Crystal record: BaSrLa2Pt8 (Immm)

This crystal was built from BaLaAu4 (P6/mmm; itself a constructed crystal) by replacing 50% of the Ba by Sr in an ordered pattern, then replacing Au by Pt.

Structure relaxed by r2SCAN in our DFT code. Relaxed separately: the hybrid HSE06 (our DFT code), PBEsol (our DFT code) and the machine-learned potential PET-MAD-S 1.6.

Computing times, on virtual CPUs of a shared AMD EPYC server
Method | k-points | One run
r2SCAN (our DFT code) | 7×7×7 | 2.3 min on 2 CPUs
PBEsol (our DFT code) | 7×7×7 | 2 min on 1 CPU
r2SCAN+SOC (our DFT code) | 7×7×7 | 2.6 min on 6 CPUs
HSE06 (our DFT code) | 7×7×7 | 2.5 min on 16 CPUs
PET-MAD-S 1.6 | n/a | under 1 s on 1 CPU
One run is the wall time to compute the 12-atom cell from scratch, at fixed geometry with those k-points, plus any analysis of its bands, orbitals and charges, which differs between methods.

HSE06 tends to make a metal's bands too wide and its moments too large, so a GGA is often nearer to measurement. The density of states is a broadened average over interpolated bands, and can be 20% or more from the value at the Fermi level itself.

The crystal is orthorhombic, Immm (No. 71), with a = 4.424 Å, b = 7.676 Å, c = 16.985 Å. Its sites are Sr 2a (0, 0, 0); Ba 2c (0, 0, 1/2); La 4i (0, 0, 0.2488); Pt 8l (0, 0.333, 0.1351), 8l (0, 0.334, 0.3676).

Formation energy (eV/atom): r2SCAN gives −0.987, HSE06 gives −0.966, PBEsol gives −0.802, PET-MAD-S 1.6 gives −0.963
Volume per atom (Å³): r2SCAN gives 24.03, HSE06 gives 24.00, PBEsol gives 23.34, PET-MAD-S 1.6 gives 24.11
Bulk modulus (GPa): PBEsol gives 99, PET-MAD-S 1.6 gives 96
Density of states within 0.4 eV of E_F (states/eV per atom): r2SCAN gives 0.62, HSE06 gives 0.54, PBEsol gives 0.65
Shear modulus (GPa): PBEsol gives 25, PET-MAD-S 1.6 gives 25
Debye temperature from elasticity (K): PBEsol gives 169, PET-MAD-S 1.6 gives 169
Highest phonon at Γ (cm⁻¹): r2SCAN gives 184, PBEsol gives 193, PET-MAD-S 1.6 gives 178

It has no band gap in r2SCAN, and the states at the Fermi level are mainly Pt d. It has none in HSE06 either. MS-B86bl in the program VASP has no result, as it failed a test of convergence.

At 0 K, r2SCAN finds no imaginary vibration at the zone centre.